Relaxed structures: amorphous Si52Sr39Mg9 oxide

A learned potential made each cell by melting and quenching, and DFT then relaxed it at 0 K.

A cell of the glass, with its volume free (Mg4O62Si21Sr16), relaxed in r2SCAN+rVV10:
103
Lattice="11.3127 0 0 0 11.3127 0 0 0 11.3127" pbc="T T T"
Sr 1.447 0.808 0.069
Si 6.708 10.963 0.1
O 10.545 0.067 0.181
O 4.848 3.236 0.219
Si 4.856 6.596 0.422
O 5.372 8.081 0.366
O 8.091 0.416 0.53
Mg 3.305 4.331 0.8
O 9.025 9.257 0.764
O 3.366 6.366 0.963
Si 10.224 8.147 0.97
O 3.787 0.943 1.132
Si 9.382 10.864 1.118
Si 0.359 3.643 1.175
O 7.837 3.566 1.311
O 5.951 5.694 1.329
Sr 3.776 9.828 1.548
O 6.178 10.403 1.522
O 1.884 3.351 1.586
O 0.006 5.239 1.563
O 0.254 8.714 1.684
O 10.658 2.627 1.865
O 9.539 7.116 2.071
Sr 7.155 8.247 2.221
O 1.517 11.006 2.25
O 9.312 10.903 2.712
O 4.076 4.518 2.821
Si 10.361 5.836 2.774
Si 8.092 3.7 2.896
Si 5.49 5.233 2.883
Si 1.05 9.597 2.895
Sr 3.063 2.033 3.229
O 9.188 4.863 3.271
O 2.363 8.67 3.256
Sr 7.153 0.454 3.616
O 6.684 4.39 3.561
O 5.53 6.768 3.59
Sr 10.684 1.237 3.815
O 8.415 2.406 3.75
Sr 2.378 6.251 3.83
O 11.255 6.238 4.025
O 0.235 9.839 4.263
O 5.244 1.914 4.488
O 7.197 9.264 4.492
O 3.314 0.143 4.85
O 1.422 2.63 4.983
Si 5.288 6.864 5.258
Sr 9.561 9.246 5.399
Si 4.569 0.853 5.509
O 4.249 5.707 5.512
O 4.932 8.437 5.623
Sr 2.228 9.552 5.74
O 8.987 0.354 5.844
Si 6.27 9.459 5.801
O 5.74 11.015 5.768
O 6.677 6.572 6.033
Sr 5.739 3.779 6.088
O 1.801 7.072 6.165
O 10.525 2.481 6.275
Sr 10.814 5.357 6.296
Si 0.872 2.189 6.404
O 0.889 0.527 6.636
O 9.206 7.108 6.721
Si 9.4 1.437 6.928
O 4.437 1.611 6.943
O 7.93 4.782 7.191
Si 7.823 6.452 7.212
O 6.935 9.347 7.255
O 10.778 9.678 7.484
O 8.147 2.282 7.578
O 1.467 2.931 7.719
Si 1.962 6.955 7.74
Si 0.098 11.072 7.887
Sr 5.967 0.221 8.317
O 10.188 0.805 8.279
Mg 3.322 2.496 8.261
O 4.494 4.074 8.266
Si 8.462 3.761 8.374
O 0.864 5.969 8.392
O 3.46 6.561 8.397
O 3.848 10.081 8.363
O 1.793 8.444 8.452
O 10.027 3.982 8.578
O 7.424 6.933 8.676
O 1.276 10.931 9.028
Sr 5.483 8.243 9.087
Sr 9.088 8.696 9.099
Mg 0.653 4.138 9.157
Si 3.887 5.182 9.225
Si 2.493 9.776 9.169
O 7.602 3.684 9.715
O 3.455 1.582 9.928
O 2.632 4.708 10.132
O 6.948 10.009 10.128
O 5.053 5.816 10.272
O 2.629 9.442 10.733
O 5.836 0.895 10.765
Sr 1.495 7.1 10.809
O 10.502 7.562 10.838
O 0.24 3.404 10.887
Sr 9.353 2.364 11.013
Si 4.451 1.699 11.191
Mg 6.556 4.137 11.266

A cell of the glass, with its volume free (Mg4O61Si21Sr15), relaxed in r2SCAN+rVV10:
101
Lattice="11.277 0 0 0 11.277 0 0 0 11.277" pbc="T T T"
Sr 7.468 2.245 0.095
O 7.479 9.975 0.06
O 2.945 10.782 0.095
O 10.8 9.681 0.194
Sr 3.504 3.185 0.291
O 6.568 7.463 0.292
Si 10.3 8.197 0.322
Si 6.839 5.846 0.434
Si 4.329 0.174 0.704
O 9.278 3.571 0.941
O 5.456 5.351 1.127
O 1.267 2.927 1.192
O 5.24 10.226 1.271
O 10.934 0.792 1.369
Si 6.875 10.341 1.58
O 7.938 5.75 1.667
Sr 1.802 9.124 1.745
O 7.503 0.532 1.818
O 10.058 8.029 1.934
O 3.863 1.028 2.029
Si 0.455 1.919 2.132
O 6.217 3.06 2.145
Si 9.028 4.624 2.093
O 10.419 5.445 2.405
O 3.764 4.099 2.458
Si 5.336 4.382 2.491
O 7.354 9.289 2.659
Sr 9.615 10.519 2.866
Si 10.56 6.927 3.016
O 10.868 2.899 3.15
Sr 5.658 7.611 3.208
Mg 7.009 1.718 3.332
O 0.845 7.187 3.27
O 3.232 8.034 3.307
O 1.407 1.339 3.392
Si 4.203 0.733 3.621
O 8.568 3.971 3.585
O 0.611 10.151 3.588
Sr 1.984 3.827 3.779
O 5.849 5.214 3.781
O 5.688 0.235 3.892
O 3.119 10.879 4.114
Si 9.661 2.866 4.215
O 8.93 1.44 4.262
O 9.651 7.059 4.323
Si 2.162 7.383 4.318
Si 1.489 11.247 4.331
O 3.927 2.095 4.536
O 2.43 5.867 4.851
Mg 6.933 4.388 5.145
O 6.553 2.395 5.178
O 9.166 9.624 5.154
O 7.331 7.624 5.362
Si 8.919 8.055 5.415
O 10.308 3.615 5.541
O 4.695 7.477 5.63
O 1.683 8.229 5.622
Si 5.031 2.405 5.774
Sr 7.451 11.224 5.837
O 1.335 0.166 5.935
Mg 3.962 5.694 6.136
O 4.888 3.96 6.228
Sr 3.583 9.628 6.262
Si 6.065 7.761 6.481
Sr 0.503 6.253 6.705
O 8.071 4.422 6.755
O 9.638 7.668 6.802
O 5.989 9.369 6.816
O 4.75 1.315 6.943
Si 9.523 3.761 7.018
Sr 10.902 9.799 7.173
O 9.478 2.201 7.447
O 2.6 5.216 7.479
O 6.188 6.493 7.47
Sr 2.395 1.372 7.88
O 8.823 11.043 8.012
O 10.325 4.67 8.085
Sr 6.123 4.034 8.416
Sr 8.423 6.514 8.488
Si 8.841 1.257 8.63
O 0.514 7.794 8.567
O 3.497 10.39 8.714
O 7.319 1.758 8.949
Sr 6.023 10.799 8.911
Si 2.682 4.695 8.993
O 7.085 8.577 9.167
O 1.842 3.308 9.289
O 1.092 11.005 9.471
O 4.145 4.422 9.588
O 1.916 5.873 9.922
Si 1.236 7.351 9.904
Si 2.426 10.171 9.891
O 9.759 1.492 9.967
O 7.288 5.062 10.388
O 2.234 8.592 10.379
Sr 11.015 3.774 10.473
O 8.989 7.795 10.749
Si 7.474 8.488 10.675
Mg 10.914 0.169 10.794
O 5.016 1.12 10.899
O 0.207 7.148 11.196

A cell of the glass, with its volume free (Mg3O61Si21Sr16), relaxed in r2SCAN+rVV10:
101
Lattice="11.2706 0 0 0 11.2706 0 0 0 11.2706" pbc="T T T"
Sr 3.624 5.245 0.1
O 10.86 8.256 0.1
O 10.421 5.763 0.529
O 5.426 2.068 0.648
O 4.366 7.44 0.596
Si 0.597 0.161 0.783
O 0.837 1.791 0.774
Sr 2.017 8.574 0.886
Si 5.225 8.753 0.877
O 10.284 11.167 0.923
O 4.217 10.019 1.021
O 1.621 4.14 1.105
O 8.743 4.209 1.746
Sr 9.455 8.959 1.858
O 4.782 4.172 2.048
Si 9.803 5.383 1.978
O 7.508 10.788 1.966
O 1.496 10.85 2
Si 4.959 2.578 2.144
Sr 8.771 1.761 2.17
O 6.17 8.551 2.225
O 2.266 6.254 2.368
O 3.748 1.629 2.601
Si 1.442 4.797 2.603
Sr 6.499 5.795 2.659
O 8.997 6.623 2.662
Mg 3.553 10.921 2.744
O 11.137 5.106 2.9
Si 6.528 10.017 2.987
O 6.348 2.341 3.121
Sr 1.389 1.629 3.567
O 2.706 8.576 3.593
Si 3.036 6.956 3.654
O 5.211 10.533 3.707
O 2.075 3.914 3.755
O 4.559 6.637 3.89
O 10.351 2.306 4.018
O 7.443 9.411 4.236
O 9.915 8.736 4.253
O 9.236 0.024 4.415
Mg 9.384 6.866 4.561
Si 6.536 2.742 4.692
O 2.379 10.926 4.691
O 6.764 4.38 4.758
O 2.145 6.375 4.904
Si 8.899 9.778 4.855
Si 9.5 1.507 5.075
Si 2.361 9.366 5.083
O 7.958 2.096 5.277
O 7.67 6.668 5.462
O 5.308 2.403 5.644
Sr 5.629 8.266 5.567
O 0.993 8.604 5.612
Sr 3.589 4.389 5.681
O 10.758 6.405 5.796
Si 0.995 6.969 5.901
Si 6.861 5.417 6.103
O 3.482 9.034 6.19
O 10.294 1.226 6.457
O 5.362 5.887 6.541
O 8.751 9.625 6.487
Sr 4.014 0.322 6.627
O 6.36 10.837 6.765
O 7.393 4.656 7.42
O 1.426 6.563 7.376
O 2.163 3.437 7.515
Si 7.655 10.358 7.496
Sr 6.773 2.25 7.76
Sr 10.327 8.123 7.823
Sr 0.063 4.511 7.883
Si 9.896 1.244 8.041
O 8.532 0.284 8.193
O 2.376 0.17 8.401
O 4.357 2.207 8.383
O 9.438 2.706 8.412
Mg 5.803 5.254 8.609
Sr 2.989 7.778 8.586
Si 3.245 3.32 8.713
O 0.887 9.242 8.689
O 7.458 9.259 8.701
O 10.983 0.415 8.896
O 3.911 4.803 8.962
O 4.739 9.517 9.046
Si 1.099 10.778 9.056
O 5.892 7.101 9.15
O 10.366 6.37 9.367
Si 6.035 8.657 9.417
O 6.334 0.983 9.817
O 6.47 3.742 9.989
O 0.078 3.621 10.189
Sr 4.004 0.417 10.26
O 2.613 2.909 10.274
Sr 8.998 4.221 10.343
O 1.533 6.663 10.627
Si 6.558 2.301 10.748
Si 11.176 6.789 10.724
O 1.357 10.819 10.721
Sr 8.176 10.966 10.738
O 6.421 8.998 11.005
Si 1.209 3.11 11.142
O 8.083 2.089 11.256

A cell of the glass, with its volume free (Mg4O59Si20Sr15), relaxed in r2SCAN+rVV10:
98
Lattice="11.0441 0 0 0 11.0441 0 0 0 11.0441" pbc="T T T"
O 9.803 0.944 0.128
Si 5.643 2.04 0.398
O 9.34 8.358 0.656
Sr 3.302 5.487 0.839
O 1.973 3.225 0.858
Si 4.27 10.542 0.942
Si 10.753 8.885 1.123
Sr 0.97 0.978 1.446
O 4.825 0.981 1.359
O 6.463 7.146 1.424
O 6.308 3.082 1.485
O 5.443 9.533 1.487
Sr 8.883 3.557 1.564
O 0.515 7.695 1.877
O 2.915 10.367 1.858
O 3.848 7.46 2.064
O 10.599 10.162 2.136
Si 5.301 8.067 2.229
O 9.999 5.724 2.716
O 1.712 5.603 2.816
O 10.817 2.584 2.948
O 4.358 4.435 2.855
Si 0.369 6.431 2.929
O 7.999 10.39 2.877
Si 5.785 3.693 2.964
O 7.039 4.657 3.344
Si 9.494 10.283 3.346
Sr 2.138 3.396 3.42
Sr 7.946 6.894 3.411
Si 2.838 10.606 3.496
O 2.239 1.033 3.702
O 8.33 2.127 3.677
Mg 6.862 0.727 3.817
O 5.719 8.032 3.8
O 1.692 9.469 3.9
O 5.694 2.427 4.041
Si 9.878 2.042 4.128
O 4.247 10.483 4.23
O 10.113 0.392 4.33
Sr 3.51 6.562 4.302
O 9.916 8.957 4.27
O 0.552 7.136 4.496
Si 0.489 8.761 4.659
Mg 5.247 9.268 5.416
Sr 4.023 1.508 5.642
O 10.029 2.645 5.624
Sr 7.476 3.627 5.554
O 6.825 10.689 5.565
O 2.928 4.195 5.657
O 7.814 6.284 5.815
O 5.26 5.413 6.003
O 0.548 9.228 6.229
O 3.229 8.813 6.306
Si 6.43 6.474 6.629
Sr 9.623 0.174 6.792
O 2.148 0.303 6.842
Si 4.003 4.597 6.772
O 5.839 7.934 6.752
Sr 10.019 7.047 6.865
Si 2.067 9.746 6.89
Si 6.583 0.196 7.108
O 6.951 1.799 7.051
O 5.019 10.954 7.455
O 4.523 3.328 7.611
Sr 11.005 3.606 7.566
O 0.87 5.824 7.623
O 3.506 5.713 7.917
O 6.655 5.759 8.106
O 7.67 10.738 8.228
O 9.277 5.232 8.332
O 1.866 9.324 8.505
O 9.597 1.922 8.619
Si 2.042 5.689 8.701
Sr 4.405 8.514 8.737
O 10.45 8.23 8.855
O 10.826 10.798 8.944
Sr 3.442 1.194 8.957
Mg 7.622 1.821 8.959
Si 7.855 5.114 9.042
O 1.931 4.089 9.291
Mg 5.292 4.173 9.299
Si 0.442 9.337 9.316
O 7.257 3.678 9.383
Si 10.448 1.146 9.746
O 0.922 1.855 9.908
O 1.978 6.61 9.994
O 6.397 8.171 10.04
O 3.958 10.412 10.435
O 4.611 2.776 10.45
O 5.251 5.774 10.486
O 7.883 5.973 10.478
Sr 10.41 6.421 10.471
O 6.794 1.243 10.65
Si 1.113 3.408 10.579
O 10.703 4.041 10.764
Si 6.447 6.798 10.836
O 0.677 9.402 10.943
Sr 7.679 10.028 10.893

A cell of the glass, with its volume free (Mg4O62Si21Sr16), relaxed in r2SCAN+rVV10:
103
Lattice="11.5378 0 0 0 11.5378 0 0 0 11.5378" pbc="T T T"
O 2.774 4.233 0.067
O 1.821 7.34 0.248
O 10.747 7.817 0.218
O 2.84 1.471 0.338
O 3.608 10.475 0.268
Sr 8.472 8.477 0.581
O 4.984 2.96 0.724
O 9.228 3.194 0.785
O 10.35 10.648 0.803
Si 3.39 2.933 0.948
O 4.553 8.595 1.591
O 11.202 5.09 1.848
Sr 0.686 9.315 1.843
Si 4.018 10.14 1.835
O 4.505 6.052 1.914
Sr 6.955 1.104 2.15
Sr 2.035 5.735 2.206
Si 9.588 11.015 2.171
O 8.117 10.32 2.263
O 9.446 1.054 2.37
O 9.068 6.733 2.41
O 5.203 11.022 2.445
O 2.903 3.148 2.458
Si 5.07 7.392 2.551
O 6.707 7.543 2.637
O 2.701 10.274 2.723
Si 10.582 6.179 2.879
Sr 10.783 2.921 2.994
Sr 5.431 4.099 3.096
O 0.063 7.395 3.076
O 10.562 10.362 3.383
Si 7.854 6.756 3.528
Sr 3.079 0.922 3.826
O 0.606 0.97 3.777
O 5.422 1.857 4.004
O 7.436 5.313 4.071
O 4.622 7.658 4.103
Sr 6.706 9.949 4.236
O 10.331 5.46 4.319
Si 11.351 11.311 4.463
O 2.237 6.534 4.567
O 8.189 7.818 4.722
O 7.632 0.854 4.821
O 9.418 2.758 4.886
O 4.488 5.105 4.957
Si 3.757 6.521 5.011
Mg 8.882 4.547 5.269
O 0.77 10.217 5.266
Si 6.138 1.424 5.401
O 10.205 0.247 5.527
Sr 0.135 7.302 5.534
Si 9.014 1.39 5.591
O 5.458 0.099 6.078
O 2.501 0.46 6.283
O 6.168 2.674 6.421
Si 8.184 8.164 6.381
O 7.961 9.775 6.413
O 3.005 9.363 6.471
Si 1.875 10.554 6.452
O 4.035 7.014 6.571
Sr 5.96 5.31 6.937
O 9.598 7.695 6.993
O 8.303 4.661 7.086
O 6.881 7.551 7.089
O 8.729 1.442 7.159
O 11.377 5.497 7.528
Si 3.176 8.06 7.466
O 1.702 7.365 7.634
Sr 4.109 1.648 7.671
Sr 5.879 9.762 7.793
O 1.027 10.255 7.819
Mg 7.921 2.953 7.995
Mg 9.432 5.958 7.959
Sr 9.475 10.91 7.971
Si 0.97 6.13 8.433
O 3.955 8.447 8.794
O 6.268 2.324 9.098
O 2.147 5.258 9.154
O 7.218 11.226 9.316
Si 1.003 10.643 9.399
O 3.421 3.049 9.467
O 5.714 5.386 9.464
O 11.207 11.479 9.571
O 8.994 2.933 9.749
O 8.546 6.004 9.729
O 0.169 6.821 9.674
O 2.386 11.504 9.724
Si 6.5 0.962 9.955
Si 2.162 3.869 10.074
O 4.9 0.55 10.249
O 0.677 3.339 10.344
Mg 5.24 3.605 10.316
Si 7.058 5.8 10.339
O 0.997 9.301 10.313
Si 3.442 0.274 10.931
Sr 4.172 7.162 10.876
Si 0.559 7.827 10.903
Si 8.177 3.033 11.126
Sr 10.465 5.061 11.079
Sr 10.792 1.444 11.241
O 7.122 4.302 11.184
O 6.658 7.07 11.242
O 7.315 1.567 11.292
